Relaxed structures from a DFT study of V on Si's site at the Si core of the basal 90° Shockley partial in SiC (P63mc)

They can include metastable forms and reference structures, such as a clean host or a free molecule. Learned potentials proposed many of the starting structures, and made any amorphous part.

The defect in the dipole's cell (C448Si447V, net moment 1 μB), relaxed in r2SCAN:
896
Lattice="19.5527 -20.1928 -1.5565 17.7566 20.1928 1.5522 0 0 12.3107" pbc="T T T"
Si 8.974 -2.386 -0.185
C 8.889 -5.505 -0.063
C 17.587 -17.962 -0.014
Si 19.376 -17.34 -0.009
C 19.459 -15.448 -0.01
Si 15.945 -14.79 -0.011
Si 21.246 -14.823 -0.012
C 15.972 -12.902 -0.011
C 21.284 -12.921 -0.013
Si 14.207 -12.274 -0.011
Si 19.513 -12.288 -0.012
Si 24.853 -12.308 -0.02
C 14.204 -10.402 -0.012
C 19.519 -10.396 -0.012
C 24.864 -10.397 -0.014
Si 12.428 -9.791 -0.014
Si 17.741 -9.765 -0.011
Si 23.08 -9.758 -0.012
Si 28.432 -9.756 -0.016
C 12.409 -7.917 -0.019
C 17.716 -7.873 -0.011
C 23.068 -7.85 -0.01
C 28.441 -7.824 -0.008
Si 8.882 -7.355 -0.035
Si 14.168 -7.283 -0.012
Si 19.484 -7.242 -0.01
Si 24.848 -7.204 -0.01
Si 30.234 -7.199 -0.016
C 14.126 -5.406 -0.009
C 19.428 -5.353 -0.008
C 24.809 -5.3 -0.005
C 30.261 -5.279 -0.021
Si 10.643 -4.888 -0.019
Si 5.41 -4.813 -0.021
Si 15.87 -4.749 -0.007
Si 21.192 -4.709 -0.01
Si 32.087 -4.682 -0.014
Si 26.591 -4.627 0.013
C 10.652 -3.056 -0.009
C 5.493 -2.927 -0.019
C 15.769 -2.857 0
C 21.074 -2.813 -0.013
C 32.191 -2.778 -0.028
C 26.474 -2.73 0.032
Si 13.985 -2.254 0.003
Si 3.793 -2.238 0.01
Si 19.257 -2.199 -0.006
Si 24.611 -2.129 -0.003
Si 30.409 -2.095 -0.038
C 13.782 -0.366 0.027
C 19.051 -0.313 -0.003
C 36.019 -0.302 -0.007
C 4.058 -0.345 0.071
Si 5.935 0.244 0.122
Si 11.99 0.229 0.07
Si 27.192 0.511 0.377
Si 9.406 0.205 1.201
C 8.072 -3.029 1.363
Si 25.085 0.521 1.41
C 8.968 2.096 1.413
C 20.237 -17.979 1.533
C 22.123 -15.465 1.529
C 16.811 -15.429 1.527
Si 18.588 -14.807 1.527
Si 23.922 -14.85 1.521
C 13.326 -12.882 1.528
C 18.624 -12.911 1.527
C 23.954 -12.938 1.521
Si 16.858 -12.28 1.527
Si 22.179 -12.296 1.525
C 11.548 -10.412 1.526
C 16.859 -10.397 1.527
C 22.188 -10.396 1.527
C 27.539 -10.405 1.522
Si 9.772 -9.809 1.524
Si 15.083 -9.776 1.527
Si 20.406 -9.763 1.528
Si 25.76 -9.752 1.525
C 9.763 -7.944 1.511
C 15.06 -7.894 1.526
C 20.385 -7.864 1.529
C 25.76 -7.828 1.529
Si 11.527 -7.326 1.526
Si 16.82 -7.257 1.529
Si 22.16 -7.229 1.529
Si 27.547 -7.177 1.534
C 6.257 -5.457 1.515
C 11.507 -5.465 1.529
C 16.767 -5.372 1.531
C 22.107 -5.335 1.531
C 27.548 -5.24 1.546
Si 8.029 -4.878 1.457
Si 13.239 -4.787 1.529
Si 18.52 -4.727 1.531
Si 23.879 -4.681 1.532
Si 29.392 -4.635 1.533
C 2.893 -2.871 1.541
C 13.165 -2.896 1.541
C 18.405 -2.834 1.534
C 23.754 -2.787 1.534
C 29.563 -2.744 1.525
Si 6.374 -2.358 1.526
Si 11.394 -2.311 1.526
Si 16.605 -2.217 1.541
Si 21.924 -2.179 1.532
Si 33.131 -2.169 1.526
C 21.688 -0.295 1.53
C 33.373 -0.276 1.501
Si 19.889 0.327 1.54
Si 35.172 0.339 1.524
Si 29.965 0.426 1.527
C 14.381 2.179 1.55
C 19.723 2.22 1.542
Si 5.185 2.798 1.544
Si 10.752 2.759 1.515
Si 16.152 2.822 1.545
Si 21.468 2.863 1.54
Si 31.873 2.905 1.544
C 5.251 4.699 1.535
C 10.688 4.662 1.53
C 16.067 4.713 1.542
C 21.396 4.748 1.545
C 31.928 4.787 1.543
Si 7.058 5.31 1.508
Si 12.469 5.318 1.539
Si 17.837 5.355 1.542
Si 28.427 5.456 1.549
C 7.078 7.232 1.526
C 12.443 7.229 1.54
C 17.798 7.251 1.543
C 23.119 7.28 1.547
C 28.426 7.32 1.543
Si 10.655 7.857 1.537
Si 16.013 7.871 1.543
Si 21.342 7.885 1.544
Si 26.651 7.913 1.548
C 10.657 9.777 1.541
C 16.007 9.766 1.543
C 21.329 9.763 1.542
C 26.643 9.774 1.538
Si 14.229 10.405 1.543
Si 19.558 10.395 1.543
Si 24.867 10.381 1.54
C 24.865 12.248 1.535
C 14.252 12.311 1.546
C 19.572 12.286 1.544
Si 16.041 12.931 1.546
Si 21.348 12.897 1.542
C 16.098 14.825 1.548
C 21.391 14.78 1.543
Si 17.895 15.45 1.549
V 27.654 -2.122 1.607
C 11.155 -0.421 1.592
C 1.35 -0.316 1.551
C 16.388 -0.331 1.558
Si 3.156 0.303 1.567
Si 14.568 0.285 1.582
C 3.357 2.195 1.551
C 30.104 2.307 1.558
C 24.916 2.375 1.552
Si 26.668 2.98 1.603
C 26.667 4.838 1.574
Si 23.147 5.4 1.551
C 18.012 17.347 1.554
Si 16.265 17.996 1.55
C 28.227 -0.21 1.748
C 6.747 -0.523 1.758
C 8.278 -0.527 2.471
Si 8.808 -2.358 2.905
Si 8.881 -7.342 3.045
C 8.877 -5.481 3.02
Si 10.616 -4.832 3.049
C 24.399 -0.242 3.005
C 30.839 -0.237 3.021
Si 7.943 2.72 2.971
C 7.955 4.644 3.026
C 17.582 -17.962 3.067
Si 19.372 -17.34 3.07
C 19.456 -15.447 3.067
Si 15.953 -14.78 3.067
Si 21.244 -14.822 3.066
C 15.978 -12.896 3.067
C 21.283 -12.92 3.064
Si 14.209 -12.277 3.068
Si 19.511 -12.288 3.066
Si 24.855 -12.31 3.057
C 14.206 -10.404 3.067
C 19.518 -10.396 3.067
C 24.866 -10.398 3.063
Si 12.431 -9.796 3.064
Si 17.74 -9.767 3.067
Si 23.081 -9.758 3.065
Si 28.432 -9.755 3.063
C 12.416 -7.927 3.059
C 17.715 -7.875 3.068
C 23.07 -7.849 3.067
C 28.44 -7.824 3.072
Si 14.17 -7.284 3.063
Si 19.484 -7.243 3.068
Si 24.851 -7.203 3.068
Si 30.234 -7.199 3.074
C 14.129 -5.407 3.064
C 19.427 -5.354 3.071
C 24.814 -5.298 3.069
C 30.263 -5.28 3.083
Si 5.41 -4.819 3.065
Si 15.869 -4.747 3.07
Si 21.19 -4.71 3.07
Si 32.093 -4.689 3.075
Si 26.598 -4.624 3.089
C 5.498 -2.941 3.072
C 10.574 -2.937 3.056
C 15.766 -2.853 3.078
C 21.068 -2.818 3.071
C 32.208 -2.796 3.086
C 26.481 -2.72 3.135
Si 3.788 -2.248 3.08
Si 13.976 -2.248 3.085
Si 19.254 -2.2 3.074
Si 24.642 -2.127 3.056
Si 30.443 -2.099 3.072
C 13.697 -0.365 3.14
C 3.976 -0.35 3.11
C 19.041 -0.316 3.073
C 36.009 -0.3 3.076
Si 5.768 0.241 3.146
Si 0.51 0.322 3.094
Si 17.243 0.311 3.085
Si 22.547 0.358 3.05
Si 32.581 0.368 3.054
C 6.071 2.132 3.067
C 11.662 2.121 3.086
C 17.068 2.205 3.082
C 22.353 2.244 3.081
C 32.721 2.261 3.078
Si 2.492 2.831 3.093
Si 13.452 2.784 3.089
Si 18.823 2.843 3.079
Si 24.072 2.924 3.1
Si 34.494 2.874 3.077
Si 29.285 3.001 3.094
C 13.377 4.683 3.08
C 18.74 4.73 3.081
C 24.031 4.796 3.1
C 29.302 4.851 3.084
Si 9.759 5.281 3.064
Si 15.157 5.336 3.082
Si 20.5 5.372 3.082
Si 25.784 5.44 3.107
Si 31.073 5.438 3.082
C 9.758 7.211 3.074
C 15.122 7.24 3.082
C 20.463 7.261 3.082
C 25.77 7.307 3.091
Si 7.978 7.866 3.069
Si 13.333 7.863 3.081
Si 18.683 7.878 3.082
Si 23.994 7.9 3.086
Si 29.31 7.918 3.082
C 13.332 9.77 3.082
C 18.672 9.765 3.082
C 23.983 9.767 3.08
Si 11.553 10.423 3.081
Si 16.899 10.4 3.082
Si 22.211 10.388 3.081
C 11.568 12.349 3.084
C 16.919 12.298 3.084
C 22.217 12.269 3.08
Si 18.701 12.918 3.084
Si 23.99 12.867 3.073
Si 13.367 12.956 3.083
C 18.756 14.808 3.086
C 13.414 14.857 3.084
Si 20.541 15.427 3.084
Si 15.226 15.47 3.087
C 15.339 17.368 3.088
Si 18.917 17.98 3.094
Si 11.819 0.22 3.187
C 27.535 2.368 3.151
Si 27.902 0.558 3.463
Si 8.341 0.214 4.293
C 8.058 -3.008 4.496
Si 29.988 0.543 4.483
C 8.797 2.083 4.502
C 20.236 -17.977 4.607
C 22.122 -15.463 4.603
C 16.807 -15.433 4.606
Si 18.586 -14.809 4.607
Si 23.921 -14.848 4.596
C 13.323 -12.889 4.607
C 18.623 -12.913 4.606
C 23.954 -12.937 4.596
Si 16.857 -12.281 4.607
Si 22.178 -12.295 4.602
C 11.549 -10.411 4.603
C 16.858 -10.397 4.607
C 22.189 -10.395 4.605
C 27.538 -10.407 4.599
Si 9.772 -9.81 4.599
Si 15.083 -9.775 4.605
Si 20.407 -9.762 4.605
Si 25.759 -9.752 4.603
C 9.764 -7.947 4.584
C 15.059 -7.891 4.604
C 20.388 -7.862 4.607
C 25.758 -7.829 4.607
Si 11.526 -7.324 4.589
Si 16.82 -7.256 4.606
Si 22.164 -7.225 4.607
Si 27.542 -7.177 4.614
C 6.258 -5.464 4.597
C 11.505 -5.459 4.582
C 16.766 -5.372 4.609
C 22.115 -5.329 4.609
C 27.532 -5.246 4.627
Si 8.021 -4.869 4.556
Si 13.245 -4.798 4.603
Si 18.519 -4.727 4.61
Si 23.89 -4.671 4.608
Si 29.337 -4.6 4.606
C 2.895 -2.866 4.621
C 13.179 -2.918 4.613
C 18.404 -2.834 4.613
C 23.776 -2.769 4.609
C 29.337 -2.625 4.596
Si 11.413 -2.364 4.626
Si 6.378 -2.299 4.608
Si 16.606 -2.217 4.617
Si 21.931 -2.175 4.608
Si 33.143 -2.171 4.613
C 1.365 -0.317 4.641
C 16.402 -0.331 4.624
C 21.686 -0.294 4.581
C 33.373 -0.278 4.61
Si 14.593 0.287 4.64
Si 19.886 0.327 4.602
Si 35.169 0.34 4.619
Si 25.116 0.384 4.599
C 3.372 2.189 4.634
C 14.397 2.181 4.623
C 19.718 2.22 4.617
C 24.959 2.282 4.632
C 30.149 2.394 4.624
Si 10.683 2.686 4.598
Si 5.205 2.783 4.627
Si 16.16 2.825 4.621
Si 21.461 2.863 4.617
Si 31.899 2.94 4.619
C 10.655 4.622 4.61
C 5.258 4.688 4.615
C 16.071 4.715 4.619
C 21.393 4.749 4.621
C 26.664 4.829 4.649
C 31.944 4.811 4.619
Si 7.065 5.296 4.587
Si 12.452 5.298 4.616
Si 17.84 5.357 4.62
Si 23.141 5.413 4.627
Si 28.427 5.446 4.632
C 7.081 7.224 4.604
C 12.435 7.218 4.617
C 17.799 7.252 4.62
C 23.115 7.287 4.624
C 28.426 7.314 4.624
Si 10.652 7.858 4.614
Si 16.014 7.871 4.62
Si 21.339 7.888 4.622
Si 26.651 7.912 4.626
C 10.657 9.777 4.618
C 16.007 9.767 4.62
C 21.327 9.765 4.62
C 26.643 9.772 4.616
Si 14.23 10.407 4.62
Si 19.557 10.396 4.621
Si 24.868 10.382 4.617
C 14.252 12.314 4.622
C 19.572 12.286 4.622
C 24.866 12.253 4.612
Si 16.042 12.932 4.623
Si 21.347 12.897 4.62
C 16.098 14.826 4.625
C 21.39 14.778 4.621
Si 17.895 15.452 4.626
C 18.01 17.35 4.632
Si 16.261 17.996 4.63
Si 27.365 -2.063 4.671
C 6.596 -0.403 4.687
Si 3.184 0.298 4.667
Si 26.671 2.968 4.676
C 11.024 -0.534 4.836
C 26.893 -0.232 4.799
C 9.482 -0.555 5.513
Si 8.974 -2.386 5.97
C 17.585 -17.964 6.142
Si 19.375 -17.341 6.146
C 19.458 -15.448 6.145
Si 15.941 -14.794 6.144
Si 21.246 -14.823 6.144
C 15.97 -12.904 6.144
C 21.284 -12.921 6.142
Si 14.206 -12.275 6.144
Si 19.512 -12.288 6.144
Si 24.853 -12.309 6.135
C 14.203 -10.402 6.143
C 19.519 -10.396 6.144
C 24.864 -10.397 6.141
Si 12.428 -9.791 6.142
Si 17.741 -9.765 6.144
Si 23.082 -9.755 6.143
Si 28.433 -9.759 6.139
C 12.409 -7.917 6.136
C 17.716 -7.873 6.145
C 23.072 -7.845 6.145
C 28.441 -7.83 6.146
Si 8.882 -7.355 6.12
Si 14.168 -7.283 6.143
Si 19.485 -7.242 6.146
Si 24.854 -7.197 6.146
Si 30.234 -7.202 6.137
C 8.889 -5.505 6.092
C 14.126 -5.406 6.146
C 19.429 -5.352 6.148
C 30.26 -5.285 6.133
Si 10.643 -4.888 6.136
Si 5.41 -4.813 6.134
Si 15.869 -4.748 6.149
Si 21.192 -4.708 6.147
Si 32.083 -4.687 6.143
C 10.652 -3.056 6.146
C 5.493 -2.927 6.136
C 21.071 -2.813 6.148
C 32.168 -2.781 6.138
Si 30.378 -2.106 6.125
C 24.231 -0.262 6.104
C 30.653 -0.216 6.085
Si 22.486 0.349 6.129
Si 32.507 0.373 6.127
C 11.688 2.122 6.141
Si 7.954 2.724 6.09
C 7.959 4.647 6.125
Si 9.76 5.285 6.144
Si 7.978 7.866 6.146
C 24.824 -5.285 6.151
Si 26.615 -4.618 6.186
C 15.768 -2.857 6.156
Si 13.985 -2.254 6.158
Si 3.794 -2.238 6.166
Si 19.256 -2.199 6.152
Si 24.63 -2.118 6.167
C 13.782 -0.366 6.182
C 4.059 -0.346 6.226
C 19.05 -0.313 6.153
C 36.019 -0.302 6.151
Si 11.989 0.229 6.226
Si 0.506 0.323 6.168
Si 17.237 0.311 6.166
C 6.102 2.141 6.183
C 17.066 2.204 6.163
C 22.345 2.244 6.152
C 32.704 2.258 6.156
C 27.517 2.351 6.228
Si 2.489 2.834 6.167
Si 13.464 2.796 6.153
Si 18.824 2.84 6.159
Si 24.066 2.931 6.155
Si 29.271 2.947 6.177
Si 34.487 2.869 6.159
C 13.382 4.69 6.155
C 18.74 4.728 6.16
C 24.028 4.8 6.159
C 29.295 4.819 6.169
Si 15.16 5.34 6.156
Si 20.501 5.371 6.161
Si 25.783 5.439 6.181
Si 31.065 5.425 6.16
C 9.759 7.213 6.151
C 15.123 7.241 6.158
C 20.463 7.26 6.161
C 25.77 7.306 6.167
Si 13.334 7.862 6.155
Si 18.683 7.878 6.16
Si 23.994 7.9 6.163
Si 29.31 7.919 6.16
C 13.333 9.768 6.157
C 18.672 9.765 6.16
C 23.983 9.767 6.157
Si 11.555 10.418 6.158
Si 16.899 10.4 6.16
Si 22.211 10.388 6.158
C 11.574 12.337 6.161
C 16.919 12.298 6.162
C 22.217 12.268 6.158
Si 18.701 12.918 6.161
Si 23.991 12.864 6.153
Si 13.37 12.951 6.163
C 18.756 14.809 6.164
C 13.42 14.85 6.167
Si 20.541 15.429 6.163
Si 15.229 15.468 6.166
C 15.347 17.365 6.172
Si 18.919 17.98 6.175
C 26.56 -2.684 6.251
Si 5.935 0.244 6.277
Si 27.17 0.535 6.529
Si 9.406 0.205 7.357
C 8.072 -3.029 7.518
Si 8.029 -4.878 7.612
Si 25.077 0.53 7.56
C 8.968 2.096 7.568
C 20.237 -17.979 7.688
C 22.123 -15.465 7.684
C 16.809 -15.431 7.682
Si 18.587 -14.807 7.682
Si 23.922 -14.85 7.677
C 13.326 -12.882 7.683
C 18.624 -12.912 7.682
C 23.954 -12.938 7.676
Si 16.857 -12.281 7.682
Si 22.179 -12.295 7.68
C 11.548 -10.412 7.682
C 16.858 -10.398 7.682
C 22.19 -10.394 7.682
C 27.539 -10.407 7.677
Si 9.771 -9.809 7.679
Si 15.083 -9.776 7.682
Si 20.407 -9.762 7.683
Si 25.759 -9.753 7.68
C 9.763 -7.945 7.667
C 15.06 -7.894 7.681
C 20.387 -7.862 7.684
C 25.76 -7.831 7.684
Si 11.527 -7.326 7.681
Si 16.82 -7.257 7.684
Si 22.163 -7.226 7.684
Si 27.547 -7.187 7.689
C 6.257 -5.458 7.671
C 11.507 -5.465 7.684
C 16.766 -5.372 7.687
C 22.112 -5.331 7.686
C 27.554 -5.267 7.701
Si 13.238 -4.787 7.684
Si 18.519 -4.727 7.687
Si 23.886 -4.676 7.688
Si 29.383 -4.654 7.687
C 2.894 -2.872 7.696
C 13.165 -2.896 7.696
C 18.402 -2.834 7.69
C 23.767 -2.782 7.69
C 29.456 -2.757 7.687
Si 6.374 -2.358 7.681
Si 11.394 -2.311 7.681
Si 16.603 -2.217 7.697
Si 21.929 -2.177 7.688
Si 33.122 -2.172 7.682
C 11.154 -0.421 7.747
C 1.351 -0.317 7.706
C 16.388 -0.331 7.714
C 21.689 -0.294 7.686
C 33.368 -0.279 7.658
Si 3.157 0.303 7.723
Si 14.567 0.285 7.738
Si 19.89 0.327 7.696
Si 35.169 0.338 7.68
Si 29.931 0.395 7.681
C 3.357 2.195 7.706
C 14.381 2.179 7.705
C 19.724 2.22 7.697
C 30.087 2.289 7.714
C 24.912 2.383 7.707
Si 5.185 2.798 7.699
Si 10.752 2.759 7.67
Si 16.152 2.822 7.701
Si 21.468 2.863 7.695
Si 31.862 2.895 7.7
C 5.251 4.699 7.69
C 10.688 4.662 7.686
C 16.067 4.713 7.697
C 21.396 4.748 7.701
C 26.666 4.843 7.73
C 31.923 4.781 7.699
Si 7.058 5.31 7.663
Si 12.47 5.318 7.694
Si 17.838 5.355 7.698
Si 23.147 5.401 7.707
Si 28.427 5.457 7.704
C 7.078 7.232 7.681
C 12.444 7.229 7.695
C 17.798 7.251 7.698
C 23.119 7.28 7.703
C 28.426 7.321 7.698
Si 10.655 7.857 7.692
Si 16.013 7.871 7.698
Si 21.342 7.885 7.7
Si 26.651 7.913 7.704
C 10.658 9.775 7.696
C 16.007 9.766 7.699
C 21.329 9.763 7.698
C 26.643 9.774 7.694
Si 14.229 10.404 7.698
Si 19.558 10.395 7.698
Si 24.867 10.381 7.695
C 24.865 12.249 7.69
C 14.252 12.311 7.701
C 19.573 12.286 7.699
Si 16.041 12.93 7.701
Si 21.348 12.897 7.697
C 16.099 14.824 7.704
C 21.391 14.779 7.698
Si 17.895 15.45 7.705
C 18.012 17.346 7.711
Si 16.265 17.995 7.709
Si 27.661 -2.093 7.762
Si 26.664 2.988 7.759
C 6.747 -0.523 7.913
C 28.16 -0.24 7.893
C 8.278 -0.527 8.627
Si 8.808 -2.358 9.061
Si 7.943 2.72 9.127
C 17.582 -17.962 9.22
Si 19.372 -17.34 9.224
C 19.456 -15.447 9.222
Si 15.952 -14.78 9.222
Si 21.244 -14.822 9.221
C 15.978 -12.896 9.222
C 21.283 -12.92 9.219
Si 14.209 -12.277 9.223
Si 19.511 -12.288 9.221
Si 24.855 -12.311 9.213
C 14.205 -10.404 9.222
C 19.518 -10.396 9.222
C 24.866 -10.399 9.218
Si 12.43 -9.796 9.22
Si 17.74 -9.767 9.222
Si 23.083 -9.756 9.221
Si 28.432 -9.758 9.219
C 12.416 -7.927 9.215
C 17.715 -7.875 9.223
C 23.073 -7.846 9.223
C 28.441 -7.83 9.228
Si 8.881 -7.342 9.201
Si 14.17 -7.284 9.218
Si 19.484 -7.243 9.223
Si 24.855 -7.2 9.223
Si 30.234 -7.203 9.23
C 8.877 -5.481 9.175
C 14.129 -5.407 9.219
C 19.427 -5.354 9.225
C 24.826 -5.289 9.224
C 30.262 -5.286 9.239
Si 5.41 -4.819 9.22
Si 10.616 -4.832 9.204
Si 15.869 -4.747 9.226
Si 21.19 -4.71 9.224
Si 32.089 -4.694 9.229
Si 26.618 -4.622 9.229
C 5.499 -2.941 9.228
C 10.574 -2.937 9.211
C 15.765 -2.853 9.233
C 21.066 -2.818 9.223
C 32.187 -2.799 9.233
C 26.568 -2.69 9.227
Si 3.789 -2.248 9.235
Si 13.976 -2.248 9.241
Si 19.254 -2.2 9.228
Si 24.673 -2.123 9.199
Si 30.414 -2.11 9.225
C 19.042 -0.316 9.228
C 36.009 -0.301 9.23
C 24.408 -0.24 9.158
C 30.825 -0.247 9.172
Si 0.511 0.322 9.248
Si 17.243 0.311 9.241
Si 22.551 0.358 9.205
Si 32.57 0.363 9.207
C 6.071 2.132 9.222
C 11.662 2.121 9.241
C 17.069 2.205 9.237
C 22.354 2.245 9.237
C 32.715 2.257 9.232
Si 2.492 2.831 9.248
Si 13.452 2.784 9.245
Si 18.824 2.843 9.234
Si 34.49 2.872 9.232
Si 29.28 2.999 9.249
C 7.956 4.644 9.181
C 13.377 4.683 9.235
C 18.74 4.73 9.236
C 29.301 4.851 9.238
Si 9.759 5.281 9.22
Si 15.157 5.336 9.237
Si 20.5 5.372 9.238
Si 31.072 5.437 9.237
C 9.759 7.211 9.23
C 15.122 7.24 9.237
C 20.463 7.261 9.238
C 25.77 7.308 9.247
Si 7.978 7.865 9.224
Si 13.333 7.862 9.236
Si 18.683 7.878 9.237
Si 23.994 7.901 9.242
Si 29.31 7.918 9.238
C 13.332 9.769 9.238
C 18.672 9.765 9.237
C 23.983 9.767 9.235
Si 11.553 10.422 9.236
Si 16.899 10.399 9.238
Si 22.211 10.389 9.236
C 11.568 12.346 9.24
C 16.92 12.297 9.239
C 22.217 12.269 9.235
Si 18.701 12.917 9.239
Si 23.99 12.867 9.229
Si 13.367 12.953 9.239
C 18.756 14.807 9.242
C 13.413 14.853 9.24
Si 20.541 15.427 9.24
Si 15.225 15.468 9.242
C 15.334 17.367 9.243
Si 18.918 17.979 9.25
C 13.697 -0.365 9.295
C 3.976 -0.35 9.265
Si 5.769 0.241 9.301
Si 11.819 0.22 9.342
C 27.53 2.373 9.305
Si 24.072 2.926 9.257
C 24.031 4.798 9.257
Si 25.784 5.441 9.264
Si 27.881 0.561 9.601
Si 8.341 0.214 10.448
Si 29.978 0.544 10.63
C 9.764 -7.947 10.739
Si 11.526 -7.324 10.745
C 11.505 -5.459 10.737
Si 8.021 -4.869 10.711
C 8.058 -3.008 10.651
C 23.779 -2.771 10.743
C 21.69 -0.295 10.736
C 8.797 2.083 10.658
Si 7.065 5.296 10.743
C 20.236 -17.977 10.762
C 22.122 -15.463 10.758
C 16.809 -15.432 10.761
Si 18.587 -14.808 10.762
Si 23.921 -14.848 10.752
C 13.323 -12.889 10.762
C 18.624 -12.912 10.761
C 23.954 -12.937 10.752
Si 16.858 -12.28 10.762
Si 22.178 -12.295 10.757
C 11.549 -10.412 10.759
C 16.858 -10.397 10.761
C 22.189 -10.395 10.759
C 27.538 -10.407 10.755
Si 9.772 -9.81 10.754
Si 15.083 -9.775 10.76
Si 20.407 -9.762 10.76
Si 25.759 -9.753 10.757
C 15.059 -7.891 10.759
C 20.387 -7.862 10.762
C 25.758 -7.831 10.762
Si 16.82 -7.256 10.761
Si 22.164 -7.226 10.762
Si 27.542 -7.178 10.766
C 6.258 -5.464 10.752
C 16.766 -5.372 10.764
C 22.114 -5.329 10.762
C 27.531 -5.248 10.776
Si 13.245 -4.798 10.759
Si 18.519 -4.727 10.764
Si 23.89 -4.673 10.759
Si 29.336 -4.601 10.765
C 2.895 -2.866 10.776
C 13.179 -2.918 10.768
C 18.404 -2.834 10.767
C 29.338 -2.626 10.765
Si 11.413 -2.364 10.781
Si 6.378 -2.299 10.764
Si 16.606 -2.217 10.772
Si 21.933 -2.176 10.753
Si 33.144 -2.171 10.758
Si 27.363 -2.07 10.832
C 6.596 -0.403 10.843
C 1.365 -0.317 10.796
C 16.402 -0.331 10.779
C 33.372 -0.279 10.76
Si 3.184 0.298 10.822
Si 14.593 0.287 10.795
Si 19.888 0.327 10.757
Si 35.169 0.339 10.771
Si 25.119 0.384 10.757
C 3.372 2.189 10.789
C 14.397 2.181 10.778
C 19.719 2.219 10.772
C 24.96 2.281 10.789
C 30.146 2.393 10.776
Si 10.683 2.686 10.754
Si 5.205 2.783 10.783
Si 16.16 2.825 10.776
Si 21.462 2.863 10.773
Si 31.897 2.939 10.773
Si 26.672 2.966 10.834
C 10.655 4.621 10.765
C 5.258 4.688 10.77
C 16.071 4.715 10.775
C 21.393 4.749 10.777
C 26.665 4.828 10.806
C 31.943 4.81 10.774
Si 12.452 5.298 10.771
Si 17.84 5.356 10.775
Si 23.141 5.413 10.783
Si 28.427 5.446 10.787
C 7.081 7.224 10.759
C 12.436 7.218 10.773
C 17.799 7.252 10.776
C 23.115 7.287 10.78
C 28.426 7.314 10.779
Si 10.653 7.857 10.769
Si 16.014 7.871 10.775
Si 21.34 7.888 10.777
Si 26.651 7.911 10.782
C 10.658 9.776 10.774
C 16.007 9.766 10.776
C 21.327 9.765 10.775
C 26.643 9.772 10.772
Si 14.23 10.406 10.776
Si 19.557 10.396 10.776
Si 24.868 10.382 10.773
C 14.252 12.313 10.778
C 19.572 12.286 10.777
C 24.866 12.253 10.767
Si 16.042 12.931 10.778
Si 21.347 12.897 10.775
C 16.098 14.825 10.779
C 21.39 14.778 10.777
Si 17.895 15.451 10.781
C 18.011 17.349 10.786
Si 16.262 17.996 10.783
C 11.024 -0.534 10.991
C 26.895 -0.238 10.954
C 9.482 -0.555 11.668
C 30.662 -0.205 12.235
Si 7.954 2.724 12.245
C 24.236 -0.266 12.26
Si 0.506 0.324 12.322
Si 17.238 0.311 12.321
Si 22.489 0.348 12.286
Si 32.513 0.377 12.279
C 6.101 2.141 12.339
C 11.688 2.122 12.297
C 17.066 2.204 12.318
C 22.346 2.243 12.308
C 32.709 2.262 12.31
Si 2.489 2.835 12.322
Si 13.464 2.796 12.308
Si 18.824 2.84 12.314
Si 24.068 2.928 12.312
Si 29.274 2.948 12.331
Si 34.49 2.871 12.313
C 7.959 4.647 12.281
C 13.382 4.69 12.311
C 18.74 4.728 12.315
C 24.029 4.798 12.316
C 29.295 4.82 12.324
Si 9.76 5.285 12.299
Si 15.16 5.34 12.312
Si 20.5 5.371 12.316
Si 25.784 5.437 12.338
Si 31.066 5.426 12.315
C 9.759 7.213 12.307
C 15.123 7.241 12.313
C 20.463 7.26 12.316
C 25.77 7.305 12.323
Si 7.978 7.865 12.302
Si 13.334 7.862 12.311
Si 18.683 7.878 12.315
Si 23.994 7.9 12.319
Si 29.31 7.919 12.315
C 13.333 9.768 12.313
C 18.672 9.765 12.315
C 23.983 9.767 12.313
Si 11.555 10.418 12.314
Si 16.899 10.4 12.315
Si 22.211 10.388 12.314
C 11.574 12.337 12.318
C 16.919 12.298 12.317
C 22.217 12.268 12.313
Si 18.701 12.918 12.316
Si 23.991 12.864 12.308
Si 13.37 12.951 12.319
C 18.756 14.809 12.319
C 13.42 14.85 12.321
Si 20.542 15.429 12.318
Si 15.229 15.468 12.32
C 15.347 17.365 12.32
Si 18.919 17.98 12.329
C 27.522 2.342 12.385
